Relaxed structures from a DFT study of an O vacancy near the interface of amorphous ZrO2 on amorphous SiO2

They can include metastable forms and reference structures, such as a clean host or a free molecule. Learned potentials proposed many of the starting structures, and made any amorphous part.

A periodic cell (O149Si35Zr40), relaxed in r2SCAN:
224
Lattice="11 0 0 0 11 0 0 0 24.5741" pbc="T T T"
O 6.871 3.673 0.085
Zr 7.956 7.366 0.083
Si 7.859 2.366 0.171
Zr 3.221 10.825 0.172
O 1.106 3.299 0.514
O 0.613 8.791 0.513
O 6.933 1.243 0.936
Zr 4.231 7.647 0.857
O 9.188 2.801 1.022
Zr 10.515 4.646 1.135
O 1.555 0.335 1.194
O 6.158 8.028 1.214
O 8.625 5.818 1.395
O 8.919 8.697 1.413
Zr 10.727 10.468 1.389
Zr 7.164 10.074 1.5
O 3.955 0.896 1.801
O 3.312 9.29 1.918
Zr 2.213 2.173 2.005
O 8.907 0.13 2.073
O 0.51 5.949 2.294
O 4.083 3.386 2.449
O 3.367 6.716 2.45
Zr 5.581 1.971 2.7
O 0.071 1.471 2.876
O 7.298 3.019 2.991
O 0.138 9.161 3.001
O 5.792 10.796 2.983
Zr 9.15 1.914 3.142
Zr 7.781 5.025 3.11
O 9.723 4.142 3.193
Zr 1.614 7.693 3.244
O 7.451 9.106 3.35
O 1.491 3.543 3.362
Zr 9.276 8.283 3.442
Zr 3.723 10.475 3.533
O 5.87 5.479 3.634
Zr 3.885 5.072 3.667
O 2.471 1.01 3.781
Zr 0.284 5.03 4.342
O 8.296 6.615 4.263
O 8.144 0.612 4.498
O 10.9 7.179 4.508
O 2.761 8.755 4.523
O 5.221 1.684 4.635
O 2.12 5.997 4.606
Zr 1.078 2.01 4.912
Zr 6.707 10.061 4.955
O 9.918 2.381 5.215
O 3.686 3.802 5.256
O 4.692 10.146 5.308
O 9.142 9.092 5.396
O 0.245 0.166 5.543
O 7.495 4.362 5.457
O 6.146 8.107 5.548
O 4.409 6.216 5.62
Zr 6.493 6.146 5.809
O 1.127 3.834 5.869
O 10.062 5.298 5.997
Zr 9.273 0.342 6.165
Zr 4.127 8.283 6.175
Zr 9.904 7.385 6.335
O 2.384 1.353 6.412
Zr 4.339 2.202 6.39
Zr 8.947 3.683 6.562
Zr 2.687 5.077 6.655
O 7.41 10.564 6.856
O 8.097 6.729 7.098
O 0.311 8.505 7.19
Zr 1.308 10.757 7.22
O 8.453 1.842 7.286
O 2.727 9.383 7.398
O 5.974 2.854 7.527
O 4.782 0.641 7.733
O 3.289 6.859 7.682
O 1.026 5.773 7.829
O 3.567 3.747 7.875
O 10.422 0.003 8.018
O 5.096 8.752 7.983
O 5.889 5.751 8.07
Zr 6.79 0.984 8.261
O 9.12 4.214 8.628
Zr 1.601 7.712 8.573
O 0.894 3.054 8.787
O 2.236 0.408 9.001
Zr 7.86 6.097 9.043
Zr 4.032 10.226 9.044
Zr 5.157 3.831 9.245
O 9.839 6.708 9.294
Zr 0.125 4.724 9.403
Zr 4.868 7.247 9.357
O 8.616 1.129 9.84
O 6.941 7.663 9.786
O 3.158 8.373 9.778
O 6.087 10.606 9.758
O 6.372 2.231 9.92
O 0.449 9.095 9.899
Zr 10.228 10.86 10.008
Zr 2.087 2.114 10.109
O 6.953 4.633 10.18
O 1.141 6.513 10.266
O 4.02 2.495 10.37
O 3.996 5.539 10.355
Zr 8.211 3.044 10.523
O 0.314 1.247 10.898
Zr 10.418 7.68 10.971
O 9.131 9.351 10.954
O 1.499 4.101 11.088
Zr 7.002 9.311 11.132
O 9.969 3.824 11.176
O 3.864 10.608 11.197
O 5.099 8.244 11.352
Zr 5.612 1.011 11.565
Zr 2.456 5.757 11.675
O 8.788 6.568 11.768
Si 4.214 9.337 12.159
O 7.431 0.022 12.348
O 2.09 2.051 12.426
O 7.365 2.489 12.368
Zr 0.115 2.729 12.472
O 0.627 6.91 12.624
O 2.881 8.722 12.868
O 9.668 1.512 13.132
O 7.2 8.126 13.089
Si 8.077 1.262 13.2
O 4.5 1.372 13.2
Si 8.33 6.931 13.252
O 3.354 6.024 13.452
O 5.161 9.678 13.493
Si 2.96 1.41 13.625
O 0.732 3.935 13.922
O 2.221 10.977 13.924
O 9.564 7.682 13.995
Si 0.146 7.34 14.124
O 7.718 5.777 14.203
Si 2.281 9.41 14.228
Si 6.158 8.666 14.266
O 0.848 8.735 14.522
O 7.597 1.033 14.736
O 5.386 7.338 14.724
Si 4.274 6.13 14.761
O 2.76 2.211 15.031
O 4.962 4.67 14.952
O 9.496 4.155 15.135
Si 0.077 4.563 15.236
O 0.336 6.169 15.212
O 7.109 9.457 15.309
O 3.177 9.143 15.544
Si 8.177 4.98 15.551
Si 7.714 10.884 15.864
O 7.071 3.979 16.172
O 3.506 6.407 16.176
Si 5.458 3.895 16.291
O 4.944 2.369 16.423
O 9.248 10.862 16.409
Si 3.392 1.906 16.489
O 0.59 4.003 16.644
O 8.603 6.054 16.69
O 3.199 0.368 16.884
Si 3.388 9.791 17.005
O 0.319 1.347 17.104
O 6.859 0.216 17.188
O 4.891 9.556 17.487
O 2.559 2.699 17.631
Si 0.953 2.771 17.62
O 4.797 4.626 17.593
Si 4.22 6.143 17.613
Si 9.983 0.594 17.663
O 5.564 7.016 17.822
O 2.452 9.087 18.115
Si 6.149 10.21 18.221
Si 8.954 5.857 18.258
O 9.113 1.753 18.42
O 9.041 4.302 18.62
O 10.296 6.659 18.64
O 7.055 8.941 18.684
O 3.164 6.569 18.758
O 10.282 10.502 18.82
Si 6.542 7.438 19.031
O 0.311 3.051 19.084
O 7.785 6.458 19.161
Si 9.695 3.005 19.291
Si 2.6 8.001 19.313
O 5.787 0.071 19.535
O 1.177 7.803 19.976
Si 10.666 7.301 20.079
Si 9.726 10.19 20.317
O 5.832 7.28 20.463
O 3.587 8.541 20.497
O 9.763 8.587 20.484
O 8.217 10.715 20.551
Si 6.774 0.397 20.77
O 6.921 1.989 20.936
O 9.363 2.881 20.867
O 10.488 6.17 21.235
Si 4.577 7.621 21.405
O 10.655 10.967 21.389
Si 8.039 2.791 21.79
O 3.756 6.307 21.864
O 6.078 10.823 22.105
O 7.5 4.264 22.158
O 5.223 8.408 22.682
Si 0.238 0.385 22.831
O 0.829 1.91 22.761
Si 10.59 6.58 22.81
O 0.931 7.543 22.812
O 2.389 4.164 22.899
O 4.976 4.241 22.925
Si 3.664 5.186 23.05
O 1.531 10.327 23.086
O 8.282 2.007 23.202
O 9.302 7.423 23.243
Si 6.019 9.71 23.247
Si 6.479 4.612 23.378
Si 1.826 2.84 23.653
Si 1.428 8.755 23.726
O 6.619 6.141 23.796
O 10.694 5.351 23.862
O 7.434 9.378 23.948
O 10.281 0.126 24.08
O 3.021 8.72 24.054
O 3.002 1.861 24.215
O 3.687 5.986 24.444
O 5.199 10.271 24.541

A periodic cell (O149Si35Zr40, charge +2), relaxed in HSE06:
224
Lattice="11 0 0 0 11 0 0 0 24.5741" pbc="T T T"
Zr 8.015 7.414 0.015
Si 7.871 2.357 0.227
O 6.925 3.712 0.217
Zr 3.245 10.795 0.212
O 0.567 8.766 0.424
O 1.144 3.261 0.53
Zr 4.272 7.63 0.889
O 6.947 1.236 1
O 9.211 2.798 1.057
Zr 10.623 4.664 1.084
O 8.754 5.779 1.201
O 6.186 8.053 1.249
O 1.581 0.267 1.255
Zr 10.751 10.399 1.33
O 8.917 8.668 1.435
Zr 7.184 10.042 1.538
O 3.973 0.857 1.856
Zr 2.229 2.12 2.027
O 3.333 9.241 1.975
O 8.968 0.106 2.06
O 0.576 5.932 2.313
O 4.119 3.333 2.501
O 3.405 6.68 2.485
Zr 5.605 1.932 2.745
Zr 7.818 4.929 2.763
O 0.136 1.507 2.913
O 7.338 2.969 3.025
O 0.181 9.088 2.962
O 5.808 10.777 3.027
Zr 9.214 1.884 3.114
O 9.732 4.168 3.142
Zr 1.676 7.664 3.289
O 1.55 3.529 3.386
O 7.525 9.151 3.402
O 5.927 5.413 3.466
Zr 9.33 8.273 3.461
Zr 3.729 10.445 3.558
Zr 3.923 5.037 3.66
O 2.506 0.993 3.828
O 8.236 6.533 3.988
Zr 0.312 5.017 4.304
O 8.21 0.584 4.506
O 10.928 7.156 4.53
O 2.168 5.962 4.643
O 2.804 8.715 4.573
O 5.288 1.662 4.704
Zr 1.108 2.015 4.916
Zr 6.715 10.108 4.966
O 9.946 2.376 5.19
O 3.742 3.8 5.305
O 4.699 10.138 5.332
Zr 6.638 6.216 5.385
O 9.203 8.975 5.434
O 4.557 6.238 5.528
O 0.275 0.178 5.569
O 7.357 4.345 5.589
O 6.204 8.19 5.585
O 1.151 3.84 5.878
O 10.03 5.292 5.874
Zr 9.303 0.388 6.165
Zr 4.216 8.258 6.18
O 2.426 1.346 6.44
Zr 4.371 2.183 6.407
Zr 9.983 7.345 6.389
Zr 8.926 3.707 6.478
Zr 2.697 5.05 6.633
O 7.461 10.605 6.878
O 8.083 6.672 7.017
O 0.366 8.546 7.22
Zr 1.345 10.751 7.208
O 8.488 1.868 7.287
O 2.784 9.394 7.417
O 5.995 2.808 7.593
O 0.985 5.851 7.749
O 3.311 6.838 7.652
O 4.866 0.6 7.794
O 3.61 3.739 7.909
O 10.472 0.038 8.026
O 5.108 8.707 8.06
Zr 6.882 1.001 8.29
O 9.21 4.349 8.422
O 5.819 5.688 8.354
Zr 1.641 7.719 8.553
O 0.959 3.11 8.756
Zr 7.868 6.022 8.947
O 2.277 0.397 9.029
Zr 4.048 10.195 9.014
Zr 5.223 3.855 9.209
Zr 0.077 4.752 9.297
O 9.787 6.754 9.276
Zr 4.853 7.192 9.416
O 8.574 1.106 9.828
O 6.961 7.637 9.795
O 3.16 8.375 9.806
O 0.427 9.114 9.93
O 6.109 10.578 9.885
O 6.343 2.212 9.975
Zr 10.244 10.868 9.967
Zr 2.053 2.131 10.065
O 7.125 4.523 10.179
O 1.103 6.5 10.225
O 3.939 5.563 10.427
O 4.009 2.497 10.475
O 0.286 1.302 10.812
Zr 8.162 2.896 10.793
Zr 10.422 7.659 10.943
O 9.093 9.363 10.911
O 9.918 3.885 11.006
O 1.43 4.088 11.11
Zr 7.093 9.225 11.055
O 3.951 10.622 11.239
O 5.127 8.289 11.328
Zr 5.333 1.24 11.528
Zr 2.385 5.751 11.695
O 8.807 6.65 11.811
Si 4.164 9.293 12.165
O 7.163 0.019 12.277
Zr 0.065 2.829 12.348
O 1.972 2.028 12.42
O 6.919 2.45 12.469
O 9.281 1.767 12.634
O 0.594 6.925 12.609
O 2.842 8.72 12.876
Si 7.821 1.238 13.141
O 7.214 8.202 13.065
O 4.364 1.45 13.216
Si 8.333 6.994 13.29
O 3.286 6.035 13.441
O 5.143 9.704 13.428
Si 2.818 1.428 13.657
O 0.603 3.868 13.899
O 2.143 10.965 13.906
O 9.562 7.727 14.044
Si 0.131 7.33 14.132
O 7.687 5.846 14.214
Si 6.128 8.7 14.234
Si 2.263 9.413 14.26
O 5.34 7.367 14.625
O 0.862 8.694 14.56
O 7.7 0.966 14.704
Si 4.231 6.158 14.737
O 4.91 4.7 14.916
O 2.633 2.214 15.055
O 9.409 4.155 15.085
Si 10.989 4.528 15.225
O 0.309 6.117 15.164
O 7.069 9.464 15.298
Si 8.119 4.997 15.547
O 3.193 9.207 15.551
Si 7.734 10.851 15.884
O 7.004 3.991 16.124
O 3.496 6.463 16.154
Si 5.395 3.925 16.261
O 4.86 2.407 16.377
O 9.252 10.832 16.444
Si 3.316 1.94 16.504
O 0.489 3.969 16.626
O 8.578 6.023 16.701
O 3.141 0.407 16.906
Si 3.378 9.839 17.031
O 0.292 1.341 17.143
O 6.857 0.245 17.164
O 4.883 9.634 17.498
Si 0.894 2.782 17.642
O 2.501 2.751 17.637
O 4.761 4.668 17.559
Si 4.193 6.185 17.599
Si 9.969 0.582 17.709
O 5.527 7.066 17.814
O 2.465 9.109 18.131
Si 6.154 10.258 18.227
Si 8.905 5.838 18.277
O 9.092 1.74 18.455
O 10.25 6.635 18.645
O 8.962 4.289 18.666
O 3.136 6.588 18.743
O 7.047 8.976 18.663
O 10.268 10.489 18.854
Si 6.518 7.481 19.016
O 0.259 3.083 19.097
O 7.736 6.475 19.145
Si 9.65 3.004 19.325
Si 2.58 8.011 19.32
O 5.826 0.121 19.541
O 1.134 7.832 19.923
Si 10.644 7.297 20.063
Si 9.726 10.174 20.352
O 5.825 7.348 20.455
O 3.537 8.507 20.544
O 9.736 8.569 20.5
O 8.234 10.73 20.61
Si 6.787 0.411 20.802
O 9.347 2.875 20.906
O 6.913 2.001 21.002
O 10.53 6.159 21.22
Si 4.578 7.617 21.42
O 10.697 10.927 21.406
Si 8.038 2.794 21.846
O 3.83 6.264 21.888
O 6.067 10.81 22.112
O 7.54 4.268 22.26
O 0.909 1.897 22.748
O 5.221 8.402 22.705
Si 0.307 0.38 22.819
Si 10.687 6.571 22.781
O 1.01 7.552 22.751
O 2.466 4.131 22.943
O 5.032 4.219 23.03
Si 3.722 5.17 23.091
O 1.601 10.328 23.097
O 9.386 7.386 23.241
O 8.257 2.005 23.261
Si 6.017 9.708 23.257
Si 6.522 4.622 23.472
Si 1.884 2.811 23.673
Si 1.47 8.749 23.696
O 10.856 5.36 23.84
O 6.641 6.153 23.878
O 7.443 9.383 23.953
O 10.353 0.154 24.076
O 3.036 8.711 24.125
O 3.021 1.821 24.292
O 3.725 5.995 24.472
O 5.213 10.267 24.563

A periodic cell (O149Si35Zr40, charge +1, net moment 1 μB), relaxed in HSE06:
224
Lattice="11 0 0 0 11 0 0 0 24.5741" pbc="T T T"
O 6.877 3.671 0.12
Zr 7.959 7.379 0.083
Si 7.865 2.369 0.199
Zr 3.236 10.813 0.208
O 1.107 3.294 0.539
O 0.607 8.802 0.504
Zr 4.238 7.64 0.884
O 6.948 1.245 0.977
O 9.191 2.811 1.053
Zr 10.541 4.655 1.138
O 1.576 0.312 1.246
O 6.152 8.046 1.223
O 8.652 5.821 1.403
O 8.903 8.692 1.43
Zr 10.749 10.454 1.384
Zr 7.174 10.072 1.512
O 3.97 0.896 1.835
O 3.357 9.3 1.934
Zr 2.228 2.159 2.014
O 8.934 0.12 2.071
O 0.539 5.922 2.319
O 4.101 3.383 2.488
O 3.368 6.713 2.479
Zr 5.59 1.966 2.721
O 0.081 1.473 2.904
O 7.309 3.007 3.013
O 0.139 9.118 2.994
O 5.808 10.805 3.004
Zr 9.168 1.897 3.132
Zr 7.81 4.99 3.068
O 9.733 4.144 3.205
Zr 1.617 7.67 3.286
O 1.503 3.523 3.377
Zr 9.278 8.278 3.438
O 7.466 9.121 3.363
Zr 3.732 10.477 3.538
O 5.896 5.471 3.617
Zr 3.906 5.072 3.675
O 2.481 1.008 3.798
O 8.254 6.609 4.244
Zr 0.308 5.008 4.341
O 8.175 0.598 4.503
O 10.886 7.149 4.501
O 2.776 8.743 4.53
O 2.134 5.983 4.632
O 5.228 1.679 4.658
Zr 1.083 2.004 4.903
Zr 6.715 10.075 4.948
O 9.93 2.374 5.22
O 3.728 3.819 5.28
O 4.702 10.132 5.301
O 9.158 9.061 5.394
O 7.496 4.357 5.462
O 0.261 0.172 5.563
O 4.458 6.24 5.602
O 6.166 8.143 5.577
Zr 6.533 6.179 5.667
O 1.156 3.825 5.865
O 10.079 5.282 5.989
Zr 9.288 0.353 6.159
Zr 4.148 8.287 6.172
Zr 9.892 7.362 6.318
O 2.399 1.357 6.418
Zr 4.344 2.199 6.388
Zr 8.948 3.687 6.537
Zr 2.697 5.066 6.653
O 7.437 10.574 6.85
O 8.084 6.658 7.085
O 0.298 8.431 7.202
Zr 1.336 10.784 7.218
O 8.455 1.844 7.271
O 2.723 9.389 7.395
O 5.971 2.826 7.533
O 4.822 0.605 7.735
O 3.285 6.865 7.659
O 3.588 3.741 7.876
O 1.057 5.742 7.856
O 10.453 0 8.014
O 5.078 8.737 8.014
Zr 6.816 0.98 8.243
O 5.846 5.733 8.179
O 9.118 4.199 8.607
Zr 1.602 7.693 8.568
O 0.912 3.046 8.799
O 2.273 0.407 9.005
Zr 7.844 6.061 9.026
Zr 4.024 10.217 9.028
Zr 5.173 3.827 9.223
O 9.809 6.658 9.322
Zr 0.121 4.707 9.39
Zr 4.846 7.208 9.355
O 8.608 1.102 9.808
O 6.935 7.647 9.78
O 3.154 8.381 9.771
O 6.113 10.594 9.788
O 6.366 2.213 9.899
O 0.424 9.077 9.898
Zr 10.234 10.848 9.982
Zr 2.091 2.121 10.112
O 6.982 4.593 10.176
O 1.121 6.506 10.261
O 4.026 2.516 10.391
O 3.963 5.564 10.371
Zr 8.218 3.012 10.506
O 0.318 1.234 10.853
O 9.103 9.332 10.903
Zr 10.412 7.651 10.959
O 9.956 3.793 11.148
O 1.476 4.09 11.086
Zr 7.044 9.287 11.084
O 3.901 10.614 11.19
O 5.115 8.285 11.29
Zr 5.563 1.087 11.541
Zr 2.42 5.742 11.68
O 8.796 6.593 11.801
Si 4.175 9.311 12.126
O 7.364 0.006 12.294
O 7.323 2.456 12.332
O 2.06 2.034 12.404
Zr 0.093 2.704 12.444
O 0.611 6.926 12.609
O 2.876 8.702 12.868
O 9.63 1.469 13.022
O 7.209 8.169 13.059
Si 8.046 1.228 13.154
O 4.476 1.418 13.167
Si 8.333 6.971 13.276
O 3.324 6.009 13.431
O 5.168 9.704 13.398
Si 2.939 1.413 13.609
O 0.675 3.89 13.9
O 2.23 10.965 13.878
O 9.569 7.723 14.007
Si 0.142 7.345 14.12
O 7.695 5.848 14.235
Si 6.137 8.695 14.22
Si 2.289 9.411 14.235
O 0.869 8.72 14.531
O 5.341 7.373 14.635
O 7.612 1.002 14.694
Si 4.256 6.145 14.732
O 4.953 4.696 14.929
O 2.732 2.199 15.01
O 9.446 4.168 15.072
Si 0.027 4.546 15.205
O 0.322 6.144 15.168
O 7.066 9.471 15.284
O 3.191 9.19 15.548
Si 8.154 4.997 15.552
Si 7.698 10.882 15.856
O 3.506 6.44 16.146
O 7.043 3.999 16.154
Si 5.432 3.921 16.275
O 4.903 2.402 16.401
O 9.22 10.859 16.427
Si 3.357 1.929 16.48
O 0.51 3.99 16.619
O 8.622 6.026 16.706
O 3.164 0.4 16.895
Si 3.366 9.826 17.024
O 0.288 1.349 17.106
O 6.824 0.232 17.154
O 4.859 9.6 17.526
O 2.514 2.739 17.596
Si 0.908 2.781 17.608
O 4.776 4.659 17.568
Si 4.207 6.175 17.59
Si 9.963 0.595 17.678
O 5.548 7.048 17.801
O 2.429 9.107 18.118
Si 6.138 10.245 18.223
Si 8.934 5.847 18.282
O 9.095 1.755 18.433
O 8.986 4.3 18.675
O 3.15 6.595 18.729
O 10.277 6.636 18.672
O 7.037 8.97 18.672
O 10.282 10.515 18.836
Si 6.521 7.468 19.013
O 0.281 3.07 19.072
O 7.759 6.486 19.142
Si 9.672 3.004 19.31
Si 2.584 8.012 19.308
O 5.819 0.117 19.534
O 1.165 7.799 19.966
Si 10.66 7.299 20.094
Si 9.742 10.194 20.335
O 5.814 7.308 20.444
O 3.562 8.534 20.506
O 9.767 8.592 20.493
O 8.241 10.731 20.573
Si 6.797 0.407 20.782
O 9.372 2.866 20.89
O 6.931 1.995 20.98
O 10.495 6.182 21.264
Si 4.57 7.626 21.402
O 10.686 10.95 21.411
Si 8.056 2.789 21.823
O 3.776 6.303 21.877
O 6.095 10.806 22.098
O 7.529 4.262 22.2
O 5.218 8.412 22.681
Si 0.279 0.388 22.839
O 0.875 1.909 22.771
Si 10.611 6.595 22.831
O 0.947 7.56 22.82
O 2.423 4.159 22.942
O 5.001 4.247 22.946
Si 3.691 5.19 23.068
O 1.575 10.335 23.111
O 8.294 2.01 23.239
Si 6.017 9.71 23.247
O 9.319 7.421 23.279
Si 6.499 4.61 23.406
Si 1.846 2.84 23.684
Si 1.447 8.763 23.735
O 6.645 6.133 23.834
O 10.731 5.375 23.893
O 7.423 9.371 23.968
O 10.332 0.141 24.097
O 3.029 8.719 24.102
O 2.997 1.862 24.295
O 3.722 5.996 24.459
O 5.202 10.3 24.529

A periodic cell (O149Si35Zr40), relaxed in HSE06:
224
Lattice="11 0 0 0 11 0 0 0 24.5741" pbc="T T T"
O 6.866 3.674 0.087
Zr 7.946 7.375 0.1
Si 7.857 2.377 0.186
Zr 3.236 10.826 0.21
O 1.1 3.308 0.536
O 0.622 8.833 0.533
Zr 4.225 7.652 0.885
O 6.941 1.257 0.962
O 9.178 2.817 1.043
Zr 10.512 4.653 1.149
O 1.577 0.347 1.229
O 6.14 8.046 1.205
O 8.621 5.835 1.438
O 8.897 8.7 1.42
Zr 10.751 10.496 1.418
Zr 7.17 10.085 1.506
O 3.975 0.916 1.826
O 3.374 9.334 1.917
Zr 2.239 2.185 2.01
O 8.911 0.129 2.069
O 0.52 5.923 2.305
O 4.088 3.404 2.476
O 3.356 6.734 2.472
Zr 5.583 1.984 2.722
O 0.044 1.438 2.893
O 7.295 3.027 3.018
O 0.125 9.141 3
O 5.815 10.816 2.995
Zr 9.139 1.904 3.143
Zr 7.798 5.023 3.142
O 9.722 4.139 3.205
Zr 1.598 7.683 3.285
O 7.445 9.102 3.341
O 1.464 3.514 3.36
Zr 9.265 8.28 3.427
Zr 3.742 10.498 3.539
Zr 3.908 5.094 3.685
O 5.887 5.484 3.654
O 2.463 1.012 3.776
Zr 0.296 5.012 4.336
O 8.293 6.624 4.286
O 8.153 0.601 4.498
O 10.888 7.16 4.482
O 2.766 8.764 4.506
O 5.176 1.683 4.634
O 2.117 5.991 4.613
Zr 1.064 1.996 4.895
Zr 6.725 10.042 4.949
O 9.913 2.372 5.217
O 3.696 3.822 5.252
O 4.715 10.121 5.285
O 9.134 9.083 5.37
O 7.506 4.378 5.481
O 0.242 0.174 5.558
O 4.416 6.235 5.606
O 6.154 8.107 5.572
Zr 6.493 6.155 5.809
O 1.134 3.821 5.85
O 10.077 5.292 5.984
Zr 9.27 0.356 6.165
Zr 4.127 8.287 6.166
Zr 9.873 7.37 6.292
O 2.377 1.357 6.401
Zr 4.317 2.212 6.389
Zr 8.961 3.685 6.558
Zr 2.679 5.075 6.646
O 7.425 10.57 6.84
O 8.104 6.702 7.107
O 0.283 8.422 7.181
Zr 1.315 10.78 7.219
O 8.438 1.848 7.27
O 2.704 9.388 7.371
O 5.95 2.826 7.525
O 3.268 6.867 7.642
O 4.785 0.617 7.703
O 3.586 3.759 7.837
O 1.051 5.729 7.86
O 5.069 8.738 7.977
O 10.429 10.988 8.006
O 5.88 5.758 8.067
Zr 6.776 0.974 8.243
O 9.13 4.2 8.606
Zr 1.591 7.691 8.559
O 0.907 3.04 8.818
O 2.252 0.411 8.984
Zr 7.851 6.081 9.042
Zr 4.021 10.221 9.024
Zr 5.156 3.811 9.227
O 9.821 6.652 9.338
Zr 4.855 7.232 9.342
Zr 0.126 4.707 9.414
O 3.159 8.373 9.735
O 6.092 10.582 9.714
O 8.612 1.108 9.814
O 6.91 7.625 9.777
O 6.36 2.2 9.905
O 0.433 9.072 9.868
Zr 10.219 10.837 9.99
Zr 2.082 2.097 10.123
O 6.957 4.595 10.14
O 3.991 2.545 10.325
O 3.984 5.557 10.334
O 1.138 6.512 10.259
Zr 8.202 3.005 10.5
O 0.308 1.208 10.887
O 9.136 9.339 10.93
Zr 10.412 7.671 10.962
O 1.487 4.105 11.098
Zr 6.991 9.305 11.126
O 9.958 3.766 11.152
O 3.845 10.61 11.153
O 5.094 8.257 11.309
Zr 5.639 0.945 11.554
Zr 2.449 5.753 11.657
O 8.806 6.566 11.791
Si 4.245 9.366 12.135
O 7.389 2.45 12.341
O 7.451 10.994 12.329
O 2.078 2.038 12.409
Zr 0.103 2.695 12.456
O 0.631 6.92 12.604
O 2.915 8.746 12.858
O 9.682 1.477 13.126
O 7.208 8.123 13.083
Si 8.093 1.229 13.184
O 4.49 1.337 13.157
Si 8.346 6.945 13.265
O 3.355 6.013 13.422
O 5.176 9.671 13.491
Si 2.962 1.397 13.602
O 0.683 3.888 13.915
O 2.208 10.978 13.915
O 9.582 7.702 13.994
Si 0.159 7.338 14.109
O 7.733 5.804 14.226
Si 2.302 9.414 14.218
Si 6.163 8.655 14.26
O 0.882 8.714 14.514
O 7.618 0.993 14.718
Si 4.269 6.125 14.734
O 5.385 7.326 14.697
O 4.951 4.667 14.937
O 2.78 2.205 15.004
O 9.474 4.151 15.144
Si 0.054 4.546 15.222
O 0.333 6.146 15.173
O 7.115 9.433 15.312
O 3.186 9.169 15.546
Si 8.172 4.991 15.567
Si 7.72 10.861 15.863
O 3.503 6.413 16.145
O 7.053 4.004 16.177
Si 5.444 3.907 16.285
O 4.934 2.383 16.424
O 9.243 10.85 16.436
Si 3.384 1.915 16.474
O 0.571 4.004 16.633
O 8.614 6.048 16.711
O 3.182 0.386 16.886
Si 3.372 9.811 17.01
O 0.306 1.355 17.103
O 6.848 0.205 17.168
O 4.865 9.581 17.518
O 2.544 2.714 17.604
Si 0.94 2.779 17.611
O 4.778 4.644 17.577
Si 4.202 6.158 17.589
Si 9.983 0.6 17.676
O 5.541 7.031 17.814
O 2.432 9.101 18.112
Si 6.141 10.223 18.223
Si 8.94 5.858 18.282
O 9.113 1.761 18.427
O 9.025 4.308 18.656
O 3.141 6.584 18.725
O 10.274 6.66 18.678
O 7.029 8.947 18.693
O 10.306 10.529 18.844
Si 6.516 7.444 19.026
O 0.305 3.063 19.076
O 7.756 6.463 19.155
Si 9.694 3.009 19.302
Si 2.587 8.008 19.3
O 5.813 0.103 19.529
O 1.174 7.8 19.974
Si 10.664 7.311 20.103
Si 9.75 10.209 20.337
O 5.809 7.275 20.457
O 3.575 8.537 20.485
O 9.779 8.608 20.501
O 8.243 10.735 20.551
Si 6.798 0.407 20.769
O 9.375 2.878 20.878
O 6.936 1.996 20.956
O 10.492 6.195 21.272
Si 4.565 7.629 21.402
O 10.673 10.971 21.423
Si 8.055 2.794 21.806
O 3.748 6.321 21.879
O 6.106 10.815 22.091
O 7.516 4.265 22.169
O 5.214 8.427 22.667
O 0.866 1.919 22.775
Si 10.589 6.606 22.844
O 0.924 7.573 22.845
Si 0.269 0.399 22.855
O 2.409 4.173 22.936
O 4.99 4.262 22.919
Si 3.679 5.201 23.065
O 1.563 10.344 23.111
O 8.293 2.019 23.222
Si 6.018 9.718 23.241
O 9.296 7.435 23.277
Si 6.491 4.617 23.381
Si 1.839 2.852 23.686
O 6.645 6.138 23.807
Si 1.437 8.778 23.752
O 10.694 5.381 23.898
O 7.419 9.374 23.964
O 10.325 0.151 24.111
O 3.025 8.727 24.093
O 3.002 1.882 24.282
O 3.72 6 24.457
O 5.199 10.317 24.513
